Relaxed structures from a DFT study of the aqueous equilibrium [GaF4(H2O)2]⁻ + F⁻ ⇌ [GaF5(H2O)]²⁻ + H2O

They can include metastable forms and fragments. Learned potentials proposed many of the starting structures.

A dissolved species (5 F and 1 Ga atoms, charge -2, singlet), relaxed in B3LYP-D4 in a continuum of water:
6
pbc="F F F"
Ga 0.002 -0.001 0
F -1.153 1.182 -0.857
F -0.68 -1.573 0.731
F 1.818 0.397 0.122
F -0.304 0.896 1.652
F 0.316 -0.901 -1.649

A dissolved species (5 F, 1 Ga, 2 H and 1 O atoms, charge -2, singlet), relaxed in B3LYP-D4 in a continuum of water:
9
pbc="F F F"
Ga -0.6 0.115 0.314
F -1.054 0.061 -1.545
F 0.098 1.879 0.074
F -1.017 -1.741 0.446
F 0.217 0.053 2.035
F -2.299 0.7 0.913
O 1.39 -0.565 -0.451
H 2.012 0.177 -0.38
H 1.252 -0.678 -1.406

A dissolved species (5 F, 1 Ga, 2 H and 1 O atoms, charge -2, singlet), relaxed in B3LYP-D4 in a continuum of water:
9
pbc="F F F"
Ga 0.026 -0.665 0.173
F 0.804 -1.177 -1.491
F 1.73 0.001 0.734
F -1.711 -0.986 -0.545
F -0.781 0.156 1.701
F 0.216 -2.367 0.985
O -0.169 1.366 -0.75
H -0.803 1.873 -0.217
H 0.687 1.799 -0.59

A dissolved species with 12 outer waters (5 F, 1 Ga, 24 H and 12 O atoms, charge -2, singlet), relaxed in B3LYP-D4 in a continuum of water:
42
pbc="F F F"
Ga -0.675 -1.077 0.285
F -2.474 -1.071 -0.344
F -0.858 -2.788 1.089
F 1.201 -0.97 0.857
F -1.226 -0.22 1.917
F -0.06 -1.805 -1.362
O 2.976 -2.981 0.613
H 2.338 -2.236 0.695
H 3.415 -2.834 -0.238
O -0.079 0.041 4.312
H -0.549 0.778 4.73
H -0.546 -0.1 3.453
O 0.793 1.063 -2.869
H 0.195 0.423 -3.344
H 0.654 1.928 -3.283
O 2.077 0.776 2.697
H 1.845 0.084 2.036
H 1.421 0.616 3.412
O -3.269 0.033 -2.624
H -3.111 0.974 -2.395
H -3.028 -0.431 -1.786
O -2.54 2.487 -1.437
H -2.069 3.155 -1.958
H -1.83 1.963 -1.007
O 0.814 -4.802 0.526
H 0.148 -4.101 0.715
H 1.655 -4.298 0.509
O -0.433 0.847 -0.466
H 0.034 0.904 -1.342
H 0.057 1.476 0.135
O 2.84 0.186 -1.084
H 2.226 0.512 -1.771
H 2.25 -0.207 -0.411
O 0.808 2.593 1.154
H 1.355 2.023 1.761
H 1.428 3.193 0.714
O -0.872 -0.88 -3.705
H -0.584 -1.33 -2.873
H -1.76 -0.523 -3.462
O -1.845 2.413 2.191
H -1.741 1.443 2.083
H -0.984 2.745 1.874

A dissolved species with 12 outer waters (5 F, 1 Ga, 26 H and 13 O atoms, charge -2, singlet), relaxed in B3LYP-D4 in a continuum of water:
45
pbc="F F F"
Ga -0.003 0.764 -0.696
F -0.6 1.319 -2.445
F 1.114 2.337 -0.537
F -0.996 -0.875 -0.863
F 0.672 0.173 1.009
F -1.464 1.665 0.105
O 1.539 -0.178 -1.667
H 2.421 -0.235 -1.195
H 1.709 0.242 -2.547
O -2.603 1.593 2.485
H -2.185 1.663 1.592
H -2.066 0.898 2.919
O -2.394 -1.899 1.199
H -1.943 -1.49 0.424
H -1.934 -1.494 1.966
O 2.153 -2.073 1.19
H 1.615 -1.253 1.247
H 1.662 -2.59 0.509
O -1.403 -4.431 0.964
H -0.99 -4.673 1.807
H -1.805 -3.537 1.124
O 1.577 1.242 -4.019
H 0.662 1.357 -3.682
H 2.048 2.02 -3.64
O -5.085 0.526 1.995
H -5.719 1.224 2.216
H -4.198 0.925 2.184
O 2.599 3.353 -2.521
H 3.52 3.245 -2.239
H 2.063 3.007 -1.768
O 3.419 2.078 0.809
H 2.532 2.189 0.392
H 3.249 2.068 1.763
O -0.849 -0.504 3.074
H -0.315 -0.874 3.792
H -0.214 -0.245 2.362
O 0.464 -3.199 -0.729
H -0.02 -2.354 -0.854
H -0.143 -3.734 -0.17
O -3.22 1.023 -2.911
H -3.598 0.68 -2.088
H -2.259 1.123 -2.716
O 3.817 -0.423 -0.309
H 3.773 0.432 0.182
H 3.397 -1.085 0.288
